Relaxed point defects in MoO3 (P21/c)

Each is one defect in a periodic cell, named by the atoms that it adds and removes. Nearby atoms may have rearranged, and its site needn't be the most stable one. Unless it was free, the lattice is the bulk crystal's, which may come from another functional.

Ta in place of one Mo atom (Mo15O48Ta, charge +3), loosely relaxed in r2SCAN:
64
Lattice="7.1919 -7.6202 0.0009 -7.1919 -7.6202 -0.0009 7.0401 0 -7.8251" pbc="T T T"
O 8.494 -11.796 -7.802
O 8.595 -4.231 -7.789
O 5.589 -3.17 -7.796
O 12.655 -7.602 -7.681
Mo 5.289 -11.001 -6.26
O 3.523 -11.576 -6.181
O 1.811 -9.601 -6.173
O 9.015 -9.617 -6.15
Mo 1.647 -7.873 -6.199
Mo 8.866 -7.868 -6.183
O 3.446 -7.387 -6.181
O 5.51 -5.598 -6.186
O 3.512 -3.967 -6.19
O 10.677 -7.417 -6.01
Mo 5.263 -3.421 -5.956
O 5.507 -13.107 -5.937
O 5.031 -9.355 -5.776
O 7.078 -7.778 -5.608
Mo 5.261 -7.222 -5.597
O 1.509 -5.758 -5.611
O 8.74 -5.785 -5.579
O 7.069 -3.598 -5.576
Mo 5.294 -14.779 -5.498
Mo 1.729 -11.681 -5.547
O 7.054 -11.136 -5.531
O -0.143 -7.765 -5.524
Mo 1.684 -4.036 -5.539
O 5.03 -1.795 -5.506
O 2.017 -8.008 -3.952
O 4.989 -3.993 -3.965
O 2.03 -11.37 -3.898
O 9.102 -8.024 -3.877
O 5.021 -7.015 -3.933
O 2.043 -3.758 -3.898
O 5.127 -11.171 -3.843
O -2.149 -7.078 -3.804
O 5.37 -10.062 -3.211
O -1.613 -9.448 -2.425
O -0.06 -11.656 -2.298
Mo 1.775 -7.969 -2.262
Mo 5.334 -3.578 -2.314
O 6.944 -7.711 -2.236
O 0.002 -7.412 -2.233
O 0.027 -4.058 -2.24
Mo 1.689 -0.376 -2.193
O 1.907 -13.491 -2.062
O 2.147 -5.853 -2.073
O 1.524 -9.627 -1.842
O 3.754 -8.073 -1.824
O 1.536 -2.041 -1.782
Mo 1.72 -11.799 -1.662
O 3.51 -11.24 -1.69
O -3.628 -7.914 -1.682
Mo 1.817 -4.191 -1.651
O 3.577 -3.502 -1.681
Mo -1.821 -7.604 -1.648
Ta -1.797 -3.927 -1.641
Mo 5.331 -7.232 -1.509
O -2.019 -5.754 -1.457
O 5.122 -5.511 -1.527
O -1.441 -10.909 -0.114
O -1.476 -7.91 -0.024
O -5.759 -7.564 -0.029
O 1.645 -7.562 -0.034

Ta in place of one Mo atom (Mo15O48Ta, atomic moments summing to 0.8 μB), loosely relaxed in r2SCAN:
64
Lattice="7.1919 -7.6202 0.0009 -7.1919 -7.6202 -0.0009 7.0401 0 -7.8251" pbc="T T T"
O 8.532 -11.832 -7.799
O 12.735 -7.694 -7.775
O 8.518 -4.209 -7.803
O 3.497 -11.68 -6.24
Mo 5.272 -11.086 -6.2
O 1.862 -9.61 -6.202
O 9.065 -9.614 -6.208
Mo 1.691 -7.875 -6.198
Mo 8.838 -7.884 -6.21
O 3.503 -7.382 -6.18
O 3.512 -4.036 -6.226
Mo 5.289 -3.531 -6.16
O 10.6 -7.306 -6.145
O 5.456 -13.148 -6.049
O 5.576 -5.62 -6.037
O 5.029 -9.426 -5.698
O 5.007 -1.835 -5.677
Mo 1.698 -11.684 -5.554
O 7.069 -11.282 -5.599
Mo 5.289 -7.291 -5.587
O 8.658 -5.782 -5.564
Mo 1.71 -4.062 -5.559
O 7.091 -3.558 -5.56
O 7.076 -7.86 -5.536
O -0.042 -7.714 -5.507
Ta -1.95 -7.455 -5.526
O 1.597 -5.787 -5.547
O 4.985 -11.477 -3.922
O 2.059 -11.337 -3.916
O 2.08 -8.032 -3.944
O 9.21 -8.034 -3.93
O 5.01 -7.187 -3.903
O 5.004 -3.924 -3.94
O 2.036 -3.682 -3.921
O -2.204 -7.258 -3.758
Mo 5.346 -11.153 -2.286
O -1.627 -9.456 -2.297
O 5.569 -9.427 -2.252
Mo 1.743 -7.941 -2.262
O -0.004 -7.351 -2.285
O 7.155 -7.351 -2.254
O -0.043 -4.057 -2.259
Mo 5.347 -3.55 -2.293
O -0.041 -11.681 -2.249
Mo 1.744 -0.326 -2.241
O 2.051 -13.402 -2.124
O 2.061 -5.782 -2.127
O 1.482 -9.609 -1.828
O 1.466 -1.988 -1.802
Mo 1.774 -11.749 -1.665
O 3.575 -7.853 -1.659
Mo -1.85 -7.323 -1.678
Mo 1.769 -4.13 -1.668
O 3.557 -11.164 -1.618
O -3.652 -7.856 -1.634
Mo 5.36 -7.348 -1.603
O -2.033 -5.596 -1.61
O 5.152 -5.621 -1.618
O 3.55 -3.543 -1.642
O -1.471 -10.955 -0.053
O -1.487 -7.71 -0.029
O -5.695 -7.513 -0.012
O 1.467 -7.534 -0.029
O -1.444 -3.402 -0.007

Ta in place of one Mo atom (Mo15O48Ta, charge +2, atomic moments summing to 0.8 μB), loosely relaxed in r2SCAN:
64
Lattice="7.1919 -7.6202 0.0009 -7.1919 -7.6202 -0.0009 7.0401 0 -7.8251" pbc="T T T"
O 8.511 -11.797 -7.797
O 8.63 -4.214 -7.792
O 5.562 -3.192 -7.822
O 12.625 -7.588 -7.693
Mo 5.28 -11.019 -6.233
O 1.887 -9.589 -6.169
O 9.135 -9.589 -6.151
Mo 1.67 -7.871 -6.192
Mo 8.886 -7.873 -6.175
O 5.577 -5.619 -6.156
O 3.526 -4.036 -6.173
O 3.524 -11.656 -6.142
O 3.452 -7.335 -6.136
O 10.677 -7.315 -5.982
Mo 5.249 -3.426 -5.984
O 5.581 -13.123 -5.912
O 4.966 -9.382 -5.771
O 7.084 -11.085 -5.617
O 7.081 -7.858 -5.627
O -0.144 -7.836 -5.569
Mo 5.291 -7.237 -5.59
O 1.445 -5.752 -5.604
O 8.66 -5.771 -5.571
O 7.074 -3.528 -5.612
Mo 5.305 -14.79 -5.508
Mo 1.717 -11.683 -5.544
Mo 1.661 -4.038 -5.546
O 4.962 -1.804 -5.548
O 5.022 -3.97 -3.965
O 2.001 -11.369 -3.886
O 1.985 -7.986 -3.94
O 9.091 -8.007 -3.878
O 5.065 -7.042 -3.916
O 2.014 -3.755 -3.896
O 5.097 -11.229 -3.841
O -2.108 -7.122 -3.806
O 5.417 -10.079 -3.234
O -1.57 -9.436 -2.403
O -0.071 -11.68 -2.265
Mo 5.333 -3.559 -2.305
Mo 1.782 -7.959 -2.242
O 6.96 -7.657 -2.207
O 0.001 -7.361 -2.184
O 0.024 -4.147 -2.193
Mo 1.7 -0.379 -2.186
O 1.943 -13.485 -2.059
O 2.19 -5.851 -2.066
O 1.481 -9.611 -1.84
O 3.741 -8.078 -1.831
O 1.494 -2.042 -1.794
Mo 1.723 -11.798 -1.662
O 3.484 -11.187 -1.669
O -3.626 -7.958 -1.71
Mo -1.816 -7.582 -1.651
Mo 1.814 -4.197 -1.662
Ta -1.823 -3.911 -1.702
O 3.57 -3.46 -1.722
Mo 5.319 -7.223 -1.527
O -2.102 -5.747 -1.505
O 5.08 -5.507 -1.543
O -1.496 -10.93 -0.102
O -1.509 -7.881 -0.014
O -5.714 -7.56 -0.032
O 1.665 -7.557 -0.032

Ge in place of one Mo atom (GeMo15O48, charge -2), loosely relaxed in r2SCAN:
64
Lattice="7.1919 -7.6202 0.0009 -7.1919 -7.6202 -0.0009 7.0401 0 -7.8251" pbc="T T T"
O 8.559 -11.813 -7.799
O 12.684 -7.676 -7.779
O 8.511 -4.242 -7.805
O 3.418 -11.683 -6.207
Mo 5.298 -11.306 -6.2
O 1.804 -9.62 -6.205
O 9.181 -9.584 -6.187
Mo 1.581 -7.887 -6.172
Mo 8.96 -7.851 -6.185
O 3.438 -7.451 -6.155
O 3.527 -4.038 -6.194
O 5.534 -5.689 -6.099
Mo 5.275 -3.432 -6.14
O 5.571 -13.189 -6
O 10.711 -7.31 -6.03
O 5.045 -9.584 -5.777
O 7.104 -7.903 -5.692
Mo 5.284 -7.373 -5.693
O 5.023 -1.768 -5.665
O 7.161 -11.131 -5.596
O 7.062 -3.588 -5.561
Mo 1.696 -11.688 -5.534
O -0.146 -7.812 -5.533
Ge -1.908 -7.292 -5.504
O 1.521 -5.756 -5.54
O 8.645 -5.794 -5.515
Mo 1.713 -4.029 -5.521
O 5.073 -7.299 -3.983
O 5.007 -11.516 -3.901
O 2.031 -11.309 -3.887
O 1.994 -8.038 -3.94
O 9.154 -8.044 -3.909
O 5.004 -3.925 -3.917
O 2.06 -3.676 -3.868
O -2.142 -7.241 -3.73
Mo 5.356 -11.17 -2.262
O -1.598 -9.468 -2.285
O 5.623 -9.445 -2.26
Mo 5.35 -3.556 -2.267
O -0.047 -11.72 -2.236
Mo 1.735 -7.946 -2.24
O 0.031 -7.281 -2.212
O 7.148 -7.298 -2.235
O -0.04 -4.102 -2.239
Mo 1.725 -0.344 -2.21
O 2.07 -13.392 -2.114
O 2.12 -5.779 -2.13
O 1.42 -9.606 -1.798
Mo -1.885 -7.273 -1.818
O 1.405 -2.002 -1.772
Mo 1.778 -11.738 -1.669
O -3.701 -7.875 -1.664
O 3.587 -7.929 -1.738
O 5.074 -5.648 -1.667
Mo 1.781 -4.137 -1.665
O 3.547 -11.107 -1.638
Mo 5.357 -7.367 -1.621
O -2.086 -5.559 -1.588
O 3.54 -3.503 -1.618
O -1.486 -11.145 -0.071
O -1.567 -7.741 -0.147
O -5.753 -7.506 -0.006
O 1.633 -7.502 -0.03
O -1.469 -3.339 -0.008

Ge in place of one Mo atom (GeMo15O48), loosely relaxed in r2SCAN:
64
Lattice="7.1919 -7.6202 0.0009 -7.1919 -7.6202 -0.0009 7.0401 0 -7.8251" pbc="T T T"
O 8.556 -11.812 -7.774
O 5.555 -11.225 -7.79
O 5.471 -7.72 -7.754
O 12.725 -7.744 -7.814
O 8.527 -4.168 -7.785
O 5.544 -3.347 -7.789
Mo 8.881 -7.885 -6.25
O 10.626 -7.398 -6.333
O 1.933 -9.646 -6.152
O 9.082 -9.612 -6.188
Mo 1.633 -7.926 -6.198
O 3.472 -11.763 -6.134
Mo 5.27 -11.194 -6.093
O 3.517 -4.045 -6.148
Mo 5.273 -3.472 -6.105
Ge 12.454 -7.59 -5.971
O 3.486 -7.388 -6.043
O 5.563 -5.618 -5.953
O 5.611 -13.33 -5.784
O 4.978 -9.529 -5.711
O -0.116 -7.938 -5.696
O 7.023 -7.904 -5.607
O 1.484 -5.797 -5.575
O 8.606 -5.81 -5.598
O 7.071 -3.528 -5.569
O 4.951 -1.771 -5.614
Mo 1.698 -11.715 -5.53
O 7.113 -11.176 -5.542
Mo 5.278 -7.291 -5.543
Mo 1.689 -4.078 -5.518
O 5.075 -14.09 -4.54
O 9.127 -7.966 -4.004
O 5.017 -11.51 -3.881
O 2.006 -11.397 -3.869
O 1.972 -8.001 -3.921
O 5.031 -3.869 -3.875
O 2.05 -3.765 -3.862
O 5.048 -7.252 -3.816
O -0.109 -7.361 -2.351
O 5.581 -9.433 -2.257
Mo 8.951 -7.91 -2.299
O -0.038 -11.745 -2.185
Mo -1.829 -11.171 -2.22
Mo 5.347 -11.157 -2.241
O -1.563 -9.469 -2.17
Mo 1.71 -7.947 -2.231
O 7.173 -7.352 -2.223
O -0.038 -4.027 -2.194
O 2.086 -13.431 -2.061
O 2.026 -5.811 -2.062
O -3.501 -7.835 -2.009
O 1.55 -1.959 -1.872
O 1.445 -9.617 -1.837
O 3.554 -7.899 -1.691
Mo 5.336 -7.377 -1.694
O 5.11 -5.672 -1.652
Mo 1.775 -11.768 -1.641
O 3.55 -11.139 -1.62
Mo -1.802 -7.311 -1.568
Mo 1.78 -4.135 -1.649
O 3.565 -3.562 -1.596
O -2.023 -5.586 -1.548
O -5.549 -7.596 -0.062
O 1.403 -7.577 -0.08

Ge in place of one Mo atom (GeMo15O48, charge +2), loosely relaxed in r2SCAN:
64
Lattice="7.1919 -7.6202 0.0009 -7.1919 -7.6202 -0.0009 7.0401 0 -7.8251" pbc="T T T"
O 8.587 -4.169 -7.769
O 12.659 -7.657 -7.713
O 5.566 -3.177 -7.742
Mo 5.21 -10.998 -6.283
O 3.499 -11.631 -6.219
O 1.875 -9.583 -6.162
O 9.1 -9.603 -6.153
Mo 1.674 -7.86 -6.21
Mo 8.888 -7.876 -6.181
O 3.464 -7.345 -6.157
O 5.577 -5.61 -6.182
O 5.559 -13.139 -6.074
O 3.521 -4.016 -6.098
O 10.682 -7.354 -6.002
Mo 5.223 -3.415 -5.948
O 4.952 -9.395 -5.681
O 7.041 -11.117 -5.64
O -0.134 -7.815 -5.572
O 7.078 -7.843 -5.641
Mo 5.295 -7.226 -5.604
O 8.68 -5.765 -5.576
O 1.451 -5.744 -5.648
Mo 5.314 -14.772 -5.532
Mo 1.676 -11.668 -5.529
Mo 1.624 -4.027 -5.549
O 7.09 -3.541 -5.529
O 4.982 -1.793 -5.481
O 5.314 -11.545 -4.059
O 1.994 -7.93 -3.954
O 2.079 -11.36 -3.883
O 9.101 -8.004 -3.911
O 5.076 -7.006 -3.933
O 5.056 -4.003 -3.939
O 1.912 -3.762 -3.882
O -2.086 -6.998 -3.832
O 5.018 -10.67 -3.177
O -1.625 -9.415 -2.438
Mo 1.864 -7.925 -2.251
Mo 5.279 -3.513 -2.279
O -0.026 -11.625 -2.213
O 6.992 -7.617 -2.237
O -0.004 -7.377 -2.181
Mo 1.779 -0.37 -2.209
O 1.954 -13.46 -2.093
O 2.085 -5.804 -2.055
O -0.115 -4.123 -2.075
O 1.572 -9.582 -1.874
O 3.755 -7.995 -1.867
O -3.621 -7.933 -1.765
O 1.491 -2.037 -1.815
Mo 1.732 -11.771 -1.723
O 3.621 -11.157 -1.663
O 3.546 -3.503 -1.739
Mo -1.75 -7.496 -1.637
Mo 1.678 -4.15 -1.646
Mo 5.386 -7.199 -1.528
O 5.172 -5.483 -1.468
Ge -1.818 -3.995 -1.451
O -2.101 -5.743 -1.348
O -1.509 -10.821 -0.14
O -5.7 -7.559 -0.051
O 1.593 -11.743 -0.009
O -1.505 -7.943 -0.021
O 1.669 -7.556 -0.039

Ge in place of one Mo atom (GeMo15O48, charge +4), loosely relaxed in r2SCAN:
64
Lattice="7.1919 -7.6202 0.0009 -7.1919 -7.6202 -0.0009 7.0401 0 -7.8251" pbc="T T T"
O 8.434 -11.785 -7.801
O 12.841 -7.68 -7.769
O 1.308 -7.633 -7.816
O 8.518 -4.103 -7.767
O 5.522 -3.4 -7.775
O 5.618 -7.676 -7.723
O 3.543 -7.31 -6.303
O 10.5 -7.295 -6.344
Mo 5.25 -10.927 -6.173
O 8.908 -9.636 -6.151
Mo 1.856 -7.856 -6.218
Mo 8.759 -7.911 -6.24
Ge 12.132 -7.88 -6.169
O 3.428 -4.076 -6.16
O 3.607 -11.845 -6.141
O 1.958 -9.597 -6.077
Mo 5.368 -3.59 -6.104
O 5.549 -5.582 -5.968
O 6.888 -11.476 -5.653
Mo 1.808 -11.714 -5.57
O 4.968 -9.299 -5.63
O 1.493 -5.881 -5.644
O 8.615 -5.772 -5.636
Mo 1.708 -4.123 -5.602
O 7.081 -3.519 -5.588
Mo 5.323 -7.258 -5.482
O 4.85 -1.883 -5.541
O -0.182 -7.888 -5.386
O 7.042 -7.792 -5.381
O 5.386 -14.141 -4.924
O -0.494 -6.761 -4.694
O 9.26 -7.959 -3.969
O 2.046 -11.415 -3.91
O 4.959 -11.404 -3.924
O 2.096 -7.906 -3.943
O 4.979 -3.91 -3.909
O 1.903 -3.798 -3.945
O 4.919 -7.13 -3.82
O -0.108 -7.592 -2.392
O -0.074 -11.409 -2.258
Mo 5.278 -11.134 -2.281
O -1.87 -9.326 -2.342
Mo 1.762 -7.902 -2.266
Mo 8.963 -7.915 -2.295
O 7.099 -7.52 -2.317
Mo 5.287 -3.467 -2.29
O 5.338 -9.393 -2.187
O -0.084 -3.861 -2.202
O 1.806 -13.43 -2.089
O 1.806 -5.808 -2.049
O 1.678 -9.598 -1.871
O 1.639 -1.977 -1.879
Mo 1.707 -11.741 -1.651
O -3.625 -7.654 -1.687
Mo 5.37 -7.297 -1.686
O -1.857 -5.648 -1.716
O 3.537 -11.377 -1.567
O 3.556 -7.647 -1.594
O 5.32 -5.58 -1.638
Mo 1.704 -4.103 -1.633
O 3.524 -3.691 -1.65
Mo -1.8 -7.381 -1.522
O -1.575 -10.833 -0.045
O 1.293 -7.642 -0.043

Ge in place of one Mo atom (GeMo15O48, charge -1, atomic moments summing to 0.8 μB), loosely relaxed in r2SCAN:
64
Lattice="7.1919 -7.6202 0.0009 -7.1919 -7.6202 -0.0009 7.0401 0 -7.8251" pbc="T T T"
O 8.55 -11.836 -7.79
O 8.526 -4.241 -7.796
O 5.582 -3.349 -7.823
O 12.67 -7.703 -7.749
O 3.486 -11.712 -6.213
Mo 5.271 -11.143 -6.177
O 1.825 -9.622 -6.202
O 9.085 -9.61 -6.182
Mo 1.611 -7.883 -6.172
Mo 8.93 -7.868 -6.185
O 3.471 -7.43 -6.162
O 3.514 -3.993 -6.199
O 5.535 -5.601 -6.095
Mo 5.287 -3.459 -6.143
O 5.446 -13.305 -5.998
O 10.701 -7.356 -6.035
O 5.038 -9.482 -5.751
O 7.08 -7.845 -5.69
Mo 5.284 -7.279 -5.674
O 5.049 -1.777 -5.65
O 7.08 -11.295 -5.593
O -0.132 -7.744 -5.57
O 7.081 -3.582 -5.554
Mo 1.696 -11.685 -5.542
Ge -1.941 -7.488 -5.491
O 1.597 -5.782 -5.529
O 8.677 -5.787 -5.529
Mo 1.714 -4.055 -5.541
O 2.002 -8.052 -3.957
O 5.073 -7.221 -3.973
O 4.994 -11.481 -3.923
O 2.044 -11.312 -3.903
O 9.126 -8.045 -3.924
O 5.002 -3.922 -3.936
O 2.026 -3.671 -3.897
O -2.135 -7.31 -3.74
Mo 5.353 -11.158 -2.279
O -1.59 -9.492 -2.27
Mo 1.743 -7.952 -2.255
Mo 5.352 -3.571 -2.281
O -0.044 -11.723 -2.238
O 5.605 -9.434 -2.248
O 0.037 -7.288 -2.228
O 7.145 -7.315 -2.196
O -0.046 -4.085 -2.243
Mo 1.738 -0.348 -2.217
O 2.064 -13.391 -2.126
O 2.104 -5.773 -2.141
O 1.437 -9.611 -1.808
Mo -1.867 -7.275 -1.813
O 1.425 -2.005 -1.776
Mo 1.778 -11.745 -1.66
O -3.694 -7.872 -1.683
O 3.585 -7.905 -1.743
Mo 1.78 -4.136 -1.66
O 3.549 -11.126 -1.632
Mo 5.364 -7.359 -1.584
O -2.077 -5.556 -1.63
O 5.098 -5.635 -1.619
O 3.543 -3.519 -1.63
O -1.558 -7.711 -0.144
O -1.472 -11.082 -0.036
O -5.703 -7.509 -0.005
O 1.633 -7.514 -0.026

Ge in place of one Mo atom (GeMo15O48, charge +1, atomic moments summing to 0.8 μB), loosely relaxed in r2SCAN:
64
Lattice="7.1919 -7.6202 0.0009 -7.1919 -7.6202 -0.0009 7.0401 0 -7.8251" pbc="T T T"
O 8.541 -11.783 -7.79
O 8.639 -4.202 -7.775
O 12.651 -7.615 -7.692
Mo 5.246 -11.006 -6.195
O 1.883 -9.59 -6.161
Mo 1.669 -7.869 -6.193
Mo 8.892 -7.874 -6.165
O 3.452 -7.346 -6.151
O 5.574 -5.62 -6.198
O 3.502 -11.663 -6.119
O 9.129 -9.593 -6.142
O 3.518 -4.042 -6.148
Mo 5.238 -3.423 -6.083
O 5.579 -13.142 -5.977
O 10.676 -7.324 -5.985
O 4.956 -9.381 -5.661
O 7.077 -11.103 -5.633
O 7.076 -7.859 -5.632
Mo 5.296 -7.229 -5.603
O 1.443 -5.765 -5.618
O 8.649 -5.781 -5.56
Mo 1.641 -4.045 -5.555
O 7.071 -3.539 -5.645
O 4.974 -1.801 -5.611
Mo 5.313 -14.794 -5.519
Mo 1.687 -11.685 -5.541
O -0.138 -7.839 -5.547
O 5.065 -3.947 -3.983
O 1.971 -11.36 -3.88
O 5.091 -11.415 -3.884
O 1.99 -7.973 -3.945
O 9.098 -8.011 -3.894
O 5.068 -7.001 -3.934
O 1.952 -3.771 -3.892
O -2.104 -7.069 -3.817
O 5.384 -10.323 -3.121
O -1.649 -9.395 -2.409
Mo 5.332 -3.517 -2.326
O -0.068 -11.591 -2.194
Mo 1.824 -7.939 -2.241
O 6.968 -7.661 -2.23
O 0.007 -7.396 -2.178
Mo 1.741 -0.376 -2.193
O 1.872 -13.476 -2.078
O 2.15 -5.856 -2.064
O -0.047 -4.223 -2.09
O 3.757 -8.036 -1.851
O 1.576 -9.601 -1.829
O 1.491 -2.045 -1.802
Mo 1.788 -11.779 -1.658
O -3.647 -7.896 -1.727
Mo 1.743 -4.189 -1.657
Ge -1.813 -3.945 -1.671
O 3.55 -3.53 -1.747
O 3.559 -11.338 -1.636
Mo -1.788 -7.487 -1.632
Mo 5.359 -7.216 -1.523
O 5.145 -5.504 -1.523
O -2.043 -5.726 -1.412
O -1.559 -10.864 -0.058
O -1.524 -7.916 -0.009
O -5.726 -7.569 -0.032
O 1.668 -7.558 -0.025
O -1.519 -3.217 -0.045

Ge in place of one Mo atom (GeMo15O48, charge +3, atomic moments summing to 0.9 μB), loosely relaxed in r2SCAN:
64
Lattice="7.1919 -7.6202 0.0009 -7.1919 -7.6202 -0.0009 7.0401 0 -7.8251" pbc="T T T"
O 8.47 -11.783 -7.787
O 12.837 -7.711 -7.778
O 1.314 -7.615 -7.799
O 8.548 -4.092 -7.764
O 5.508 -3.374 -7.774
O 5.619 -7.713 -7.702
O 10.491 -7.275 -6.358
O 3.558 -7.317 -6.307
Mo 5.24 -10.929 -6.163
O 8.929 -9.634 -6.156
Mo 1.869 -7.85 -6.205
Mo 8.762 -7.912 -6.23
Ge 12.11 -7.902 -6.191
O 3.605 -11.848 -6.137
O 1.973 -9.593 -6.083
O 3.445 -4.095 -6.15
Mo 5.353 -3.592 -6.105
O 5.585 -5.587 -5.998
O 6.886 -11.496 -5.681
Mo 1.796 -11.709 -5.58
O 4.972 -9.306 -5.584
O 1.51 -5.884 -5.632
O 8.603 -5.766 -5.637
Mo 1.706 -4.139 -5.615
O 7.081 -3.504 -5.603
Mo 5.338 -7.254 -5.492
O 4.825 -1.891 -5.532
O -0.198 -7.891 -5.424
O 7.05 -7.811 -5.366
O 5.332 -14.21 -4.901
O -0.535 -6.806 -4.704
O 2.055 -7.902 -3.957
O 9.261 -7.942 -3.97
O 1.881 -3.782 -3.958
O 4.98 -11.454 -3.929
O 2.028 -11.403 -3.919
O 5.005 -3.937 -3.925
O 4.923 -7.099 -3.836
O -1.803 -9.329 -2.414
Mo 5.295 -11.134 -2.286
Mo 1.729 -7.896 -2.267
Mo 8.953 -7.906 -2.29
O -0.092 -7.497 -2.325
O 7.103 -7.45 -2.307
Mo 5.305 -3.451 -2.306
O -0.079 -11.47 -2.212
O 5.4 -9.404 -2.248
O -0.085 -3.932 -2.171
O 1.875 -13.413 -2.085
O 1.897 -5.784 -2.047
O 1.635 -9.578 -1.879
O 1.567 -1.96 -1.893
O -3.627 -7.742 -1.669
Mo 5.35 -7.288 -1.692
O 3.527 -3.61 -1.678
Mo 1.73 -11.736 -1.648
O 3.537 -11.308 -1.586
O 3.567 -7.695 -1.618
O -1.933 -5.665 -1.645
O 5.254 -5.582 -1.604
Mo 1.725 -4.095 -1.639
Mo -1.816 -7.382 -1.5
O -1.6 -10.784 -0.034
O 1.293 -7.634 -0.031
